Relaxed structures: Pnma BaI2(001) on Fd-3m Ge(111)

2 cells of BaI2(001) on 7 of Ge(111), with [110] along [2-31]; the film is strained by +3.0% and +0.1% in the plane and −1.1% along its normal. The learned potential PET-MAD placed the film on the substrate, for up to three pairs of terminations. DFT then relaxed up to 6 Å on each side of the interface, with the rest of the substrate held and the rest of the film rigid, and the same atoms of each slab alone.

The interface (16 Ba, 98 Ge, 7 H and 32 I atoms), relaxed in r2SCAN+rVV10:
153
Lattice="-2.0004 10.3944 0 -8.0016 -6.9296 0 0 0 57.6" pbc="T T F"
H -7.991 -2.309 6.892
H -3.99 -2.309 6.892
H -5.991 1.156 6.892
H -1.99 1.156 6.892
H -7.991 4.621 6.892
H -3.99 4.621 6.892
H -1.99 8.085 6.892
Ge -7.993 -2.308 8.433
Ge -3.992 -2.308 8.433
Ge -5.992 1.157 8.433
Ge -1.992 1.157 8.433
Ge -7.993 4.622 8.433
Ge -3.992 4.622 8.433
Ge -1.992 8.086 8.433
Ge -7.994 -4.618 9.213
Ge -5.993 -1.153 9.213
Ge -1.992 -1.153 9.213
Ge -7.994 2.312 9.213
Ge -3.993 2.312 9.213
Ge -5.993 5.776 9.213
Ge -1.992 5.776 9.213
Ge -7.994 -4.619 11.658
Ge -5.994 -1.154 11.658
Ge -1.993 -1.154 11.658
Ge -7.994 2.31 11.658
Ge -3.993 2.31 11.658
Ge -5.994 5.775 11.658
Ge -1.993 5.775 11.658
Ge -5.994 -3.464 12.48
Ge -7.995 0 12.48
Ge -3.994 0 12.48
Ge -9.995 3.465 12.48
Ge -5.994 3.465 12.48
Ge -1.994 3.465 12.48
Ge -3.994 6.93 12.48
Ge -6.001 -3.465 14.929
Ge -8.002 0 14.929
Ge -4.001 0 14.929
Ge 0 0 14.929
Ge -6.001 3.465 14.929
Ge -2 3.465 14.929
Ge -4.001 6.93 14.929
Ge -8.002 -2.31 15.745
Ge -4.001 -2.31 15.745
Ge -6.001 1.155 15.745
Ge -2 1.155 15.745
Ge -8.002 4.62 15.745
Ge -4.001 4.62 15.745
Ge -2 8.084 15.745
Ge -8.002 -2.31 18.195
Ge -4.001 -2.31 18.195
Ge -6.001 1.155 18.195
Ge -2 1.155 18.195
Ge -8.002 4.62 18.195
Ge -4.001 4.62 18.195
Ge -2 8.084 18.195
Ge -8.002 -4.62 19.012
Ge -6.001 -1.155 19.012
Ge -2 -1.155 19.012
Ge -8.002 2.31 19.012
Ge -4.001 2.31 19.012
Ge -6.001 5.775 19.012
Ge -2 5.775 19.012
Ge -8.002 -4.62 21.462
Ge -6.001 -1.155 21.462
Ge -2 -1.155 21.462
Ge -8.002 2.31 21.462
Ge -4.001 2.31 21.462
Ge -6.001 5.775 21.462
Ge -2 5.775 21.462
Ge -6.001 -3.465 22.279
Ge -8.002 0 22.279
Ge -4.001 0 22.279
Ge 0 0 22.279
Ge -6.001 3.465 22.279
Ge -2 3.465 22.279
Ge -4.001 6.93 22.279
Ge -6.002 -3.461 24.734
Ge -4.02 0.009 24.726
Ge -0.007 0.003 24.735
Ge -6.002 3.424 24.743
Ge -1.993 3.449 24.717
Ge -3.985 6.919 24.732
Ge -7.992 0.015 24.753
Ge -8.013 -2.299 25.549
Ge -3.983 -2.303 25.509
Ge -2.021 1.143 25.538
Ge -7.998 4.617 25.506
Ge -3.999 4.596 25.504
Ge -1.996 8.093 25.581
Ge -5.996 1.12 25.668
Ge -4.077 4.502 27.938
Ge -7.931 4.606 27.947
Ge -8.015 -2.441 28.027
Ge -3.977 -2.391 27.967
Ge -2.005 1.3 27.99
Ge -1.864 8.197 28.076
Ge -5.957 1.286 28.199
Ge -2.067 5.785 28.528
Ge -5.993 -1.185 28.646
Ge -1.995 -1.079 28.597
Ge -7.918 -4.734 28.912
Ge -5.967 5.755 28.861
Ge -7.956 2.433 29.117
Ge -3.923 2.351 29.18
I -5.908 -2.595 31.29
I -2.726 5.762 31.275
I -2.086 -0.761 31.418
Ba -6.119 4.123 31.651
Ba -1.126 2.757 31.837
I -7.294 0.864 32.274
I -3.925 2.409 33.72
I -8.965 4.285 33.657
Ba -5.099 -0.838 34.19
Ba -2.062 7.9 34.181
I -5.36 6.346 34.557
I -8.469 -2.36 34.832
I -1.928 0.237 36.46
I -6.929 1.969 36.46
Ba -6.601 -5.17 36.956
Ba -3.601 3.492 36.956
I -5.423 -1.776 37.487
I -2.423 6.886 37.487
I -0.766 3.581 38.953
I -5.767 5.313 38.953
Ba -2.589 -1.685 39.483
Ba -7.59 0.047 39.483
I -4.262 1.569 39.98
I -9.263 3.301 39.98
I -5.761 -2.759 41.748
I -2.76 5.903 41.748
Ba -1.089 2.645 42.244
Ba -6.09 4.378 42.244
I -2.265 -0.748 42.776
I -7.266 0.984 42.776
I -3.923 2.556 44.24
I -8.924 4.288 44.24
Ba -5.098 -0.84 44.77
Ba -2.098 7.822 44.77
I -8.427 -2.362 45.268
I -5.426 6.3 45.268
I -1.935 0.215 46.973
I -6.936 1.948 46.973
Ba -6.636 -5.244 47.708
Ba -3.636 3.418 47.708
I -5.487 -1.933 47.994
I -2.487 6.729 47.994
Ba -2.593 -1.665 49.748
Ba -7.594 0.068 49.748
I -0.781 3.558 49.815
I -5.782 5.29 49.815
I -4.415 1.163 50.602
I -9.416 2.896 50.602

The strained slab of Pnma BaI2(001) alone (16 Ba and 32 I atoms), relaxed in r2SCAN+rVV10:
48
Lattice="-2.0004 10.3944 0 -8.0016 -6.9296 0 0 0 33.6" pbc="T T F"
I -5.972 -3.31 7.064
I -2.972 5.352 7.064
I -2.342 -0.915 7.843
I -7.343 0.818 7.843
Ba -1.149 2.531 7.916
Ba -6.15 4.263 7.916
I -4.043 2.26 9.668
I -9.044 3.992 9.668
Ba -5.188 -1.048 9.954
Ba -2.187 7.614 9.954
I -8.495 -2.514 10.697
I -5.494 6.148 10.697
I -1.992 0.103 12.394
I -6.993 1.836 12.394
Ba -6.665 -5.304 12.89
Ba -3.664 3.358 12.89
I -5.487 -1.91 13.421
I -2.487 6.752 13.421
I -0.83 3.447 14.887
I -5.831 5.18 14.887
Ba -2.653 -1.819 15.417
Ba -7.654 -0.086 15.417
I -4.325 1.435 15.914
I -9.327 3.168 15.914
I -5.824 -2.892 17.682
I -2.824 5.77 17.682
Ba -1.152 2.512 18.178
Ba -6.153 4.244 18.178
I -2.328 -0.882 18.71
I -7.329 0.851 18.71
I -3.986 2.422 20.174
I -8.987 4.155 20.174
Ba -5.162 -0.974 20.704
Ba -2.161 7.688 20.704
I -8.491 -2.495 21.202
I -5.49 6.167 21.202
I -1.999 0.082 22.907
I -7 1.814 22.907
Ba -6.7 -5.378 23.642
Ba -3.7 3.284 23.642
I -5.551 -2.067 23.928
I -2.55 6.595 23.928
Ba -2.657 -1.798 25.682
Ba -7.658 -0.066 25.682
I -0.845 3.424 25.749
I -5.846 5.157 25.749
I -4.479 1.03 26.536
I -9.479 2.762 26.536
